Relaxed structures from a DFT study of these cases:
- an O vacancy with added F near the interface of amorphous HfO2 on amorphous InGaZnO4
- an O vacancy near the interface of amorphous HfO2 on amorphous InGaZnO4

They can include metastable forms and reference structures, such as a clean host or a free molecule. Learned potentials proposed many of the starting structures, and made any amorphous part.

A periodic cell (Ga20Hf40In20O159Zn20, charge +2), relaxed in r2SCAN:
259
Lattice="11 0 0 0 11 0 0 0 26.3517" pbc="T T T"
O 7.901 1.043 0.033
O 6.083 8.386 0.105
In 1.744 9.3 0.259
O 4.415 5.691 0.445
O 5.204 0.068 0.452
Ga 0.884 4.328 0.711
O 3.469 8.258 0.668
In 9.556 2.148 0.9
O 10.386 5.58 0.884
Zn 5.252 2.011 0.992
O 0.228 7.95 1.126
O 7.646 9.784 1.526
Zn 6.996 7.497 1.609
O 7.202 5.425 1.695
In 4.861 9.566 1.831
In 1.9 1.038 1.914
In 9.711 9.557 1.868
O 0.756 10.292 1.851
O 0.756 2.83 1.972
O 1.861 5.357 1.98
Zn 7.286 0.598 2.073
O 3.676 2.152 2.19
Ga 9.014 5.507 2.244
In 3.66 6.594 2.212
O 6.641 2.421 2.345
O 8.807 7.458 2.302
Ga 0.677 6.762 2.484
O 9.273 0.846 2.642
O 9.238 3.654 2.646
O 5.377 7.747 2.79
O 3.214 10.443 2.832
Zn 2.971 3.772 2.898
Zn 6.199 4.207 2.89
O 2.01 7.825 3.129
O 5.86 10.862 3.401
O 4.523 4.885 3.47
O 10.475 5.927 3.643
Ga 1.626 9.612 3.581
Zn 4.244 0.939 3.714
In 0.119 3.837 3.786
Zn 8.152 2.459 3.852
O 10.352 9.292 3.933
O 1.234 0.624 4.091
O 7.677 5.994 4.536
In 9.135 7.608 4.519
In 10.199 0.384 4.589
O 2.009 3.996 4.585
In 5.802 7.19 4.764
Ga 6.844 10.385 4.852
O 6.781 3.273 5.036
O 3.687 6.824 4.965
O 7.304 8.658 4.997
O 8.175 0.69 5.228
O 10.206 2.643 5.199
O 3.748 1.734 5.392
O 2.07 9.438 5.443
In 3.662 4.807 5.552
Ga 7.272 4.816 5.89
In 2.027 0.633 6.081
Zn 5.434 2.172 6.063
Ga 3.008 8.017 6.137
O 5.984 0.093 6.345
O 5.648 5.604 6.336
O 9.925 7.532 6.478
O 10.961 10.755 6.492
O 4.763 8.477 6.737
Zn 0.396 8.816 6.749
Ga 10.641 3.07 6.939
Ga 7.736 0.997 7.078
O 0.077 4.779 7.445
O 8.337 4.914 7.403
O 1.827 7.457 7.419
Ga 4.874 10.153 7.48
O 1 1.931 7.606
O 3.283 4.496 7.582
Ga 9.768 6.11 7.579
O 6.459 2.261 7.71
Zn 5.558 6.965 7.739
O 3.141 10.744 7.712
O 9.19 2.192 7.766
Zn 1.751 5.627 8.066
O 8.442 10.623 8.09
In 10.395 0.41 8.425
O 7.192 7.275 8.72
O 0.582 9.56 8.836
In 7.8 3.483 8.914
Zn 2.065 2.252 9.133
O 5.724 10.414 9.078
Ga 4.213 4.54 9.247
Ga 2.367 10 9.246
O 4.499 6.444 9.274
O 10.223 6.693 9.34
In 7.55 9.205 9.26
Zn 5.503 1.405 9.434
O 3.946 2.687 9.558
O 6.098 4.501 10.017
O 3.629 8.904 9.999
O 2.369 5.422 10.104
Ga 10.877 8.357 10.054
O 2.184 0.465 10.295
O 7.149 2.014 10.288
O 10.082 0.956 10.392
Ga 3.141 7.152 10.541
In 6.312 6.605 10.569
O 9.257 9.044 10.613
O 8.958 3.995 10.651
Ga 9.578 5.718 10.768
O 1.349 2.728 10.931
O 1.362 7.927 11.073
O 6.482 8.77 11.117
Ga 4.915 9.866 11.07
O 5.09 0.687 11.338
In 8.306 0.731 11.343
Zn 0.643 0.7 11.524
In 3.409 1.838 11.573
Ga 1.709 4.386 11.563
Zn 6.735 3.415 11.694
O 8.164 6.43 11.705
O 10.971 5.191 11.884
O 4.54 6.766 11.902
O 3.487 3.927 12.123
In 9.798 3.314 12.536
In 8.519 8.487 12.528
O 0.271 10.03 12.532
O 4.194 9.439 12.751
O 7.917 2.261 12.917
Ga 4.403 5.25 12.907
Ga 1.057 8.416 12.921
O 7.98 10.564 12.98
O 10.729 1.626 13.217
O 6.145 4.582 13.183
O 2.628 1.055 13.34
O 2.08 6.722 13.353
O 10.399 7.532 13.376
Zn 5.485 8.265 13.428
O 1.199 3.941 13.591
Zn 7.688 5.863 13.776
O 7.2 7.71 13.897
Zn 10.232 10.752 13.904
Hf 0.33 5.789 13.951
Zn 3.285 10.359 14.122
O 9.507 4.786 14.262
Hf 1.398 2.132 14.461
Hf 7.336 0.922 14.574
O 1.844 8.877 14.688
O 4.13 5.478 14.756
O 5.593 2.255 15.057
Hf 2.957 7.186 15.225
O 4.683 8.21 15.288
O 8.908 10.854 15.326
Hf 5.607 4.227 15.401
O 0.623 0.291 15.485
O 8.352 2.299 15.725
O 7.333 5.144 15.663
O 6.028 10.814 15.692
O 1.25 6.003 15.767
O 2.818 2.654 15.86
O 0.043 2.729 15.981
O 3.269 10.742 16.038
Hf 9.1 4.074 16.223
Hf 9.956 1.069 16.544
Hf 4.472 1.261 16.524
Hf 5.841 9.002 16.748
Hf 1.325 9.763 16.682
O 7.535 8.053 16.918
O 2.458 7.9 17.124
O 10.739 8.159 17.095
O 5.349 4.241 17.338
O 10.824 4.588 17.427
Hf 1.69 3.337 17.489
Hf 0.802 6.568 17.73
O 10.481 10.579 17.82
O 8.292 4.624 17.95
O 5.1 7.383 17.892
O 5.794 1.448 18.018
O 9.348 2.077 18.213
Hf 6.727 6.08 18.191
Hf 9.025 8.738 18.164
O 3.392 2.233 18.253
O 2.213 10.29 18.336
O 5.114 9.897 18.492
O 2.127 5.076 18.568
O 7.989 10.44 18.552
O 0.929 2.088 18.75
Hf 3.572 8.504 19.023
Hf 5.157 3.186 19.159
O 8.107 7.156 19.201
Hf 9.893 3.881 19.283
O 10.62 6.025 19.386
Hf 9.637 0.528 19.604
O 1.641 7.648 19.556
Hf 2.527 0.834 19.708
O 5.825 5.243 19.714
Hf 6.299 0.248 19.751
O 10.002 8.754 19.976
O 6.802 2.451 20.129
O 4.518 1.252 20.356
O 8.639 4.771 20.516
Hf 1.451 5.7 20.504
O 0.442 0.148 20.586
O 4.245 7.562 20.64
O 2.973 9.896 20.586
O 9.65 2.277 20.721
O 4.101 3.818 20.79
O 0.451 4.02 20.77
O 8.133 0.172 20.914
Hf 9.282 6.691 20.941
Hf 0.733 9.113 21.074
O 2.235 1.955 21.412
O 5.987 9.919 21.416
Hf 4.71 5.688 21.628
Hf 7.562 3.477 21.695
O 0.226 6.976 21.761
O 7.906 7.825 21.847
Hf 0.343 2.215 21.896
O 2.602 5.934 22.071
Hf 4.118 2.312 22.335
O 6.56 5.158 22.277
Hf 4.173 9.201 22.262
Hf 7.886 9.769 22.389
O 10.129 9.511 22.537
O 2.083 8.682 22.579
O 4.035 0.193 22.827
O 6.168 2.386 22.832
O 9.005 5.665 22.849
O 5.112 7.361 23.066
O 8.725 2.883 23.241
O 4.189 4.261 23.222
O 0.602 0.794 23.442
O 0.417 3.38 23.519
Hf 1.546 6.983 23.525
Hf 7.272 6.704 23.556
O 8.539 0.084 23.98
O 7.265 8.745 24.104
O 3.265 2.083 24.283
Hf 9.698 4.41 24.349
Hf 10.405 10.394 24.381
O 6.135 0.287 24.547
O 3.976 9.235 24.487
Hf 7.302 1.993 24.577
O 0.111 6.001 24.618
O 2.974 6.329 24.733
Hf 4.135 0.214 24.868
O 5.908 5.824 24.876
O 0.637 8.6 24.889
Hf 1.212 2.037 25.003
Hf 4.022 4.337 25.196
O 8.498 6.32 25.255
Hf 4.613 7.406 25.331
O 8.238 3.602 25.592
O 5.58 3.03 25.705
Hf 7.283 10.013 25.788
O 10.806 0.773 25.907
O 10.748 3.32 25.916
Hf 10.159 7.252 25.886
O 9.312 9.229 25.895
O 2.271 3.669 26
O 2.394 0.362 26.107
Zn 6.887 4.846 26.244

A periodic cell (Ga20Hf40In20O159Zn20, charge +2), relaxed in r2SCAN:
259
Lattice="11 0 0 0 11 0 0 0 26.3517" pbc="T T T"
O 7.871 1.04 0.032
O 6.069 8.398 0.107
In 1.731 9.314 0.254
O 4.411 5.7 0.448
O 5.185 0.083 0.454
Ga 0.893 4.343 0.722
O 3.455 8.271 0.67
In 9.513 2.183 0.879
O 10.394 5.604 0.911
Zn 5.24 2.024 0.984
O 0.223 7.974 1.129
O 7.639 9.791 1.531
Zn 6.999 7.533 1.616
O 7.201 5.457 1.696
In 4.849 9.582 1.828
In 1.9 1.059 1.916
In 9.711 9.584 1.867
O 0.758 10.311 1.859
O 0.784 2.863 1.997
O 1.86 5.378 1.996
Zn 7.272 0.609 2.063
O 3.68 2.175 2.2
In 3.651 6.611 2.201
O 6.638 2.448 2.327
Ga 9.009 5.534 2.265
O 8.81 7.485 2.313
Ga 0.67 6.784 2.487
O 9.26 0.882 2.636
O 9.242 3.682 2.648
Zn 6.171 4.232 2.848
O 5.365 7.768 2.789
O 3.217 10.465 2.841
Zn 2.973 3.79 2.925
O 2.006 7.842 3.146
O 5.865 10.884 3.406
O 4.523 4.923 3.49
Ga 1.633 9.633 3.587
Zn 4.248 0.961 3.715
O 10.474 5.955 3.662
Zn 8.148 2.477 3.821
In 0.127 3.871 3.789
O 10.348 9.328 3.941
O 1.243 0.646 4.092
O 7.67 6.024 4.504
In 9.134 7.642 4.524
In 10.209 0.422 4.585
O 2.016 4.019 4.616
In 5.793 7.198 4.751
Ga 6.854 10.404 4.853
O 6.798 3.277 5.033
O 3.687 6.852 5.017
O 7.292 8.672 5.012
O 8.191 0.702 5.229
O 10.224 2.668 5.198
O 3.759 1.764 5.396
O 2.087 9.473 5.459
In 3.656 4.834 5.591
Ga 7.282 4.838 5.848
Zn 5.458 2.184 6.047
In 2.036 0.666 6.077
Ga 3.024 8.062 6.178
O 5.659 5.611 6.343
O 6.01 0.126 6.35
O 9.937 7.579 6.481
O 10.984 10.805 6.499
Zn 0.401 8.867 6.74
O 4.774 8.521 6.775
Ga 10.644 3.123 6.932
Ga 7.773 1.025 7.077
O 8.366 4.946 7.337
O 0.108 4.83 7.416
O 1.835 7.529 7.468
Ga 4.908 10.2 7.501
O 1.008 1.982 7.62
O 3.272 4.533 7.645
Ga 9.785 6.149 7.578
O 6.472 2.283 7.71
Zn 5.626 7.005 7.722
O 3.186 10.841 7.733
O 9.214 2.218 7.76
Zn 1.749 5.697 8.1
O 8.497 10.673 8.11
In 10.431 0.481 8.443
O 7.268 7.285 8.696
In 7.765 3.56 8.859
O 0.622 9.662 8.863
Zn 2.182 2.402 9.024
O 5.793 10.457 9.079
In 7.612 9.22 9.24
Ga 4.241 4.618 9.302
O 4.586 6.513 9.284
O 10.333 6.736 9.316
Ga 2.407 10.098 9.252
Zn 5.584 1.461 9.445
O 4.002 2.743 9.58
Ga 10.938 8.393 10.028
O 3.668 8.995 9.998
O 6.128 4.517 10.093
O 2.471 5.526 10.15
O 9.233 4.069 10.242
O 2.144 0.566 10.309
O 7.268 2.075 10.283
O 10.131 1.018 10.487
In 6.383 6.636 10.572
Ga 3.221 7.246 10.553
O 9.309 9.06 10.575
O 1.44 2.987 10.81
Ga 9.663 5.767 10.756
O 1.423 7.991 11.071
O 6.534 8.806 11.091
Ga 4.987 9.913 11.061
O 5.104 0.745 11.293
In 8.229 0.718 11.435
In 10.456 2.93 11.464
Zn 0.756 0.346 11.633
In 3.417 1.882 11.572
O 8.215 6.412 11.64
Ga 1.876 4.582 11.682
Zn 6.692 3.369 11.796
O 0.001 5.13 11.875
O 4.601 6.815 11.927
O 3.615 3.958 12.134
In 8.595 8.419 12.501
O 0.143 9.876 12.612
O 4.273 9.519 12.75
Ga 4.515 5.298 12.942
Ga 1.032 8.293 12.939
O 7.506 2.037 12.971
O 8.133 10.457 13.008
O 10.671 1.628 13.084
O 2.477 1.001 13.223
O 6.224 4.623 13.291
O 2.063 6.617 13.32
O 10.402 7.403 13.32
Zn 5.502 8.288 13.447
O 1.27 3.897 13.566
O 7.218 7.707 13.863
Zn 10.057 10.769 13.885
Hf 0.247 5.644 13.977
Zn 7.709 5.895 14.013
Zn 3.24 10.342 14.092
Hf 1.274 2.086 14.436
Hf 7.215 0.946 14.646
O 9.439 5.05 14.593
O 1.831 8.818 14.646
O 4.098 5.44 14.767
O 5.476 2.227 15.117
Hf 2.915 7.131 15.213
O 4.653 8.153 15.27
O 0.501 0.249 15.435
O 8.778 10.846 15.397
Hf 5.537 4.198 15.467
O 5.876 10.771 15.703
O 8.236 2.317 15.765
O 1.24 5.941 15.772
O 2.703 2.559 15.852
O 10.939 2.708 15.946
O 7.185 5.202 15.913
O 3.144 10.718 15.995
Hf 9.054 4.057 16.31
Hf 9.866 1.044 16.549
Hf 4.379 1.209 16.555
Hf 5.794 8.96 16.743
Hf 1.282 9.749 16.658
O 7.503 8.038 16.915
O 2.419 7.879 17.107
O 10.705 8.128 17.09
O 5.155 4.17 17.361
Hf 1.645 3.308 17.488
O 10.805 4.537 17.463
Hf 0.776 6.54 17.724
O 10.448 10.561 17.816
O 5.067 7.354 17.893
O 5.743 1.422 18.024
O 8.283 4.58 18.061
O 9.303 2.05 18.234
Hf 6.731 6.051 18.154
Hf 8.997 8.721 18.157
O 3.325 2.181 18.263
O 2.165 10.276 18.32
O 5.058 9.882 18.472
O 2.101 5.05 18.57
O 7.957 10.421 18.558
O 0.865 2.092 18.772
Hf 3.544 8.475 19.011
Hf 5.105 3.155 19.172
O 8.097 7.126 19.185
Hf 9.893 3.843 19.323
O 10.609 6 19.399
Hf 9.616 0.5 19.61
O 1.619 7.63 19.55
Hf 6.27 0.236 19.743
Hf 2.483 0.804 19.716
O 5.821 5.194 19.694
O 9.979 8.745 19.972
O 6.768 2.418 20.128
O 4.48 1.238 20.362
Hf 1.44 5.679 20.503
O 0.429 0.126 20.589
O 8.665 4.746 20.588
O 4.228 7.543 20.632
O 2.944 9.871 20.576
O 9.636 2.242 20.745
O 4.053 3.816 20.795
O 0.446 4.003 20.808
O 8.105 0.159 20.914
Hf 9.267 6.684 20.946
Hf 0.72 9.088 21.066
O 2.21 1.934 21.416
O 5.959 9.908 21.412
Hf 4.695 5.678 21.615
Hf 7.513 3.461 21.684
O 0.212 6.972 21.761
O 7.875 7.822 21.833
Hf 0.325 2.194 21.909
O 2.587 5.934 22.074
Hf 4.084 2.303 22.335
O 6.546 5.158 22.273
Hf 4.154 9.192 22.256
Hf 7.868 9.764 22.385
O 10.102 9.506 22.539
O 2.063 8.677 22.582
O 4.009 0.182 22.826
O 6.129 2.372 22.834
O 9.001 5.714 22.889
O 5.093 7.362 23.065
O 4.174 4.259 23.223
O 8.669 2.913 23.253
O 0.595 0.785 23.455
O 0.379 3.366 23.533
Hf 1.532 6.978 23.525
Hf 7.258 6.71 23.552
O 8.52 0.081 23.981
O 7.256 8.739 24.107
O 3.237 2.076 24.278
Hf 9.687 4.409 24.352
Hf 10.386 10.394 24.378
O 6.116 0.279 24.543
O 3.954 9.234 24.491
Hf 7.257 2.004 24.585
O 0.099 6.001 24.632
O 2.963 6.333 24.738
Hf 4.116 0.214 24.863
O 5.894 5.822 24.872
O 0.621 8.602 24.891
Hf 1.195 2.041 25.016
Hf 4.024 4.345 25.196
O 8.474 6.316 25.293
Hf 4.6 7.412 25.328
O 8.245 3.586 25.631
O 5.568 3.015 25.682
Hf 7.274 10.016 25.784
O 10.777 0.788 25.911
O 10.752 3.344 25.935
Hf 10.149 7.255 25.897
O 9.3 9.232 25.901
O 2.273 3.672 26.005
O 2.379 0.374 26.114
Zn 6.942 4.911 26.228

A periodic cell (Ga20Hf40In20O159Zn20, charge +1, net moment 1 μB), relaxed in r2SCAN:
259
Lattice="11 0 0 0 11 0 0 0 26.3517" pbc="T T T"
O 7.879 1.035 0.021
O 6.076 8.386 0.097
In 1.739 9.302 0.253
O 5.188 0.072 0.442
O 4.41 5.695 0.439
Ga 0.889 4.334 0.718
O 3.463 8.26 0.666
In 9.519 2.176 0.885
O 10.382 5.585 0.894
Zn 5.248 2.016 0.986
O 0.237 7.955 1.12
O 7.635 9.788 1.522
Zn 7.001 7.523 1.617
O 7.201 5.446 1.7
In 4.855 9.576 1.826
O 0.76 10.299 1.844
In 1.896 1.05 1.917
In 9.711 9.582 1.862
O 0.773 2.85 1.984
O 1.861 5.371 1.983
Zn 7.283 0.605 2.068
O 3.679 2.164 2.187
In 3.662 6.597 2.21
O 6.655 2.44 2.311
Ga 9.009 5.527 2.263
O 8.82 7.483 2.288
Ga 0.68 6.777 2.487
O 9.276 0.853 2.618
O 9.243 3.67 2.646
O 5.372 7.764 2.787
O 3.216 10.454 2.829
Zn 2.979 3.776 2.925
Zn 6.194 4.216 2.889
O 2.014 7.837 3.138
O 5.862 10.879 3.394
O 4.522 4.913 3.471
O 10.475 5.949 3.648
Ga 1.63 9.624 3.586
Zn 4.243 0.948 3.712
Zn 8.16 2.47 3.839
In 0.129 3.861 3.79
O 10.365 9.317 3.929
O 1.244 0.638 4.08
O 7.677 6.031 4.485
In 9.145 7.639 4.519
In 10.212 0.41 4.586
O 2.017 4.02 4.603
In 5.798 7.219 4.762
Ga 6.854 10.412 4.845
O 6.777 3.304 4.995
O 3.688 6.844 5.001
O 7.31 8.684 4.99
O 8.185 0.721 5.207
O 10.218 2.658 5.193
O 3.751 1.761 5.381
O 2.093 9.466 5.451
In 3.669 4.824 5.586
Ga 7.287 4.849 5.835
Zn 5.445 2.198 6.042
In 2.036 0.661 6.076
Ga 3.029 8.052 6.169
O 6.006 0.13 6.336
O 5.671 5.628 6.336
O 9.948 7.574 6.473
O 10.988 10.795 6.493
Zn 0.409 8.86 6.749
O 4.787 8.516 6.752
Ga 10.641 3.116 6.932
Ga 7.77 1.027 7.07
O 8.376 4.944 7.318
O 0.117 4.826 7.398
O 1.847 7.524 7.466
Ga 4.914 10.194 7.491
O 1.006 1.973 7.617
O 3.284 4.526 7.639
Ga 9.795 6.144 7.574
O 6.469 2.289 7.691
Zn 5.634 7.009 7.731
O 3.189 10.829 7.726
O 9.208 2.215 7.759
Zn 1.758 5.686 8.091
O 8.498 10.652 8.069
In 10.421 0.471 8.44
O 7.276 7.286 8.707
In 7.751 3.577 8.848
O 0.624 9.652 8.867
Zn 2.172 2.384 9.034
O 5.794 10.453 9.073
Ga 2.413 10.087 9.246
Ga 4.242 4.611 9.299
O 4.581 6.516 9.282
O 10.344 6.721 9.315
In 7.625 9.225 9.255
Zn 5.578 1.456 9.431
O 3.996 2.728 9.583
Ga 10.949 8.374 10.032
O 3.671 8.987 10.001
O 6.115 4.524 10.095
O 2.473 5.506 10.147
O 9.231 4.072 10.23
O 2.159 0.548 10.319
O 7.249 2.099 10.274
O 10.097 0.992 10.492
In 6.386 6.633 10.576
Ga 3.221 7.233 10.552
O 9.322 9.029 10.597
O 1.411 2.954 10.816
Ga 9.665 5.763 10.76
O 1.432 7.976 11.081
O 6.535 8.796 11.107
Ga 4.986 9.9 11.064
O 5.135 0.728 11.303
In 8.144 0.663 11.399
In 10.411 2.901 11.459
Zn 0.725 0.337 11.59
In 3.436 1.859 11.575
Ga 1.864 4.545 11.662
O 8.217 6.39 11.671
Zn 6.692 3.361 11.793
O 0.005 5.125 11.883
O 4.599 6.804 11.934
O 3.609 3.942 12.13
In 8.602 8.412 12.523
O 0.182 9.889 12.633
O 4.268 9.503 12.755
Ga 4.506 5.281 12.938
Ga 1.048 8.299 12.95
O 7.517 2.021 12.964
O 8.143 10.452 13.036
O 10.705 1.626 13.096
O 2.536 1.015 13.262
O 6.219 4.605 13.295
O 2.073 6.637 13.347
O 10.417 7.411 13.34
Zn 5.505 8.268 13.436
O 1.296 3.906 13.576
O 7.218 7.694 13.879
Zn 10.059 10.79 13.866
Hf 0.263 5.647 13.972
Zn 7.721 5.876 13.969
Zn 3.255 10.337 14.103
Hf 1.298 2.092 14.426
Hf 7.239 0.939 14.643
O 9.454 5.051 14.588
O 1.838 8.821 14.677
O 4.104 5.433 14.771
O 5.5 2.226 15.125
Hf 2.925 7.125 15.224
O 4.661 8.15 15.274
O 8.805 10.85 15.409
O 0.531 0.257 15.453
Hf 5.553 4.198 15.46
O 5.896 10.77 15.707
O 8.267 2.318 15.757
O 1.251 5.931 15.784
O 2.726 2.561 15.862
O 7.201 5.199 15.901
O 10.968 2.717 15.953
O 3.17 10.708 16.013
Hf 9.066 4.063 16.301
Hf 9.894 1.049 16.551
Hf 4.393 1.211 16.553
Hf 5.8 8.961 16.738
Hf 1.293 9.746 16.655
O 7.508 8.037 16.916
O 2.428 7.87 17.123
O 10.712 8.124 17.092
O 5.185 4.18 17.365
Hf 1.652 3.307 17.482
O 10.81 4.536 17.47
Hf 0.782 6.538 17.724
O 10.45 10.556 17.822
O 5.074 7.352 17.896
O 5.752 1.422 18.027
O 8.287 4.576 18.057
Hf 6.731 6.044 18.148
O 9.311 2.044 18.238
Hf 9.002 8.718 18.154
O 3.337 2.186 18.268
O 2.173 10.268 18.326
O 5.067 9.878 18.477
O 2.108 5.049 18.575
O 7.958 10.414 18.566
O 0.877 2.079 18.761
Hf 3.55 8.474 19.009
Hf 5.114 3.156 19.17
O 8.103 7.12 19.181
Hf 9.893 3.84 19.32
O 10.614 5.999 19.401
Hf 9.619 0.494 19.609
O 1.622 7.63 19.56
Hf 6.274 0.231 19.745
Hf 2.49 0.802 19.711
O 5.826 5.198 19.697
O 9.981 8.74 19.973
O 6.775 2.419 20.129
O 4.487 1.233 20.364
Hf 1.442 5.674 20.503
O 0.433 0.121 20.588
O 8.666 4.743 20.584
O 4.231 7.541 20.633
O 2.949 9.868 20.579
O 9.64 2.238 20.745
O 4.061 3.812 20.794
O 0.451 3.996 20.802
O 8.107 0.159 20.917
Hf 9.27 6.681 20.943
Hf 0.728 9.082 21.06
O 2.215 1.931 21.413
O 5.963 9.902 21.411
Hf 4.699 5.676 21.614
Hf 7.52 3.458 21.686
O 0.214 6.967 21.763
O 7.877 7.816 21.831
Hf 0.33 2.189 21.906
O 2.59 5.93 22.071
Hf 4.09 2.298 22.333
O 6.549 5.152 22.274
Hf 4.159 9.187 22.256
Hf 7.876 9.758 22.384
O 10.104 9.499 22.536
O 2.066 8.673 22.581
O 4.013 0.177 22.823
O 6.133 2.369 22.831
O 9.002 5.704 22.883
O 5.098 7.355 23.063
O 4.176 4.255 23.221
O 8.675 2.905 23.253
O 0.598 0.778 23.449
O 0.383 3.361 23.527
Hf 1.531 6.975 23.524
Hf 7.26 6.703 23.553
O 8.526 0.074 23.977
O 7.261 8.734 24.102
O 3.242 2.071 24.274
Hf 9.686 4.405 24.354
Hf 10.39 10.386 24.378
O 6.121 0.274 24.535
O 3.959 9.228 24.487
Hf 7.261 1.999 24.585
O 0.098 5.996 24.629
O 2.963 6.327 24.731
Hf 4.119 0.208 24.862
O 5.896 5.813 24.869
O 0.623 8.595 24.887
Hf 1.197 2.032 25.013
Hf 4.023 4.339 25.194
O 8.474 6.311 25.285
Hf 4.602 7.403 25.331
O 8.241 3.586 25.625
O 5.569 3.009 25.679
Hf 7.275 10.012 25.782
O 10.78 0.779 25.903
O 10.75 3.331 25.926
Hf 10.148 7.247 25.899
O 9.303 9.226 25.898
O 2.27 3.668 25.996
O 2.38 0.366 26.102
Zn 6.929 4.897 26.239
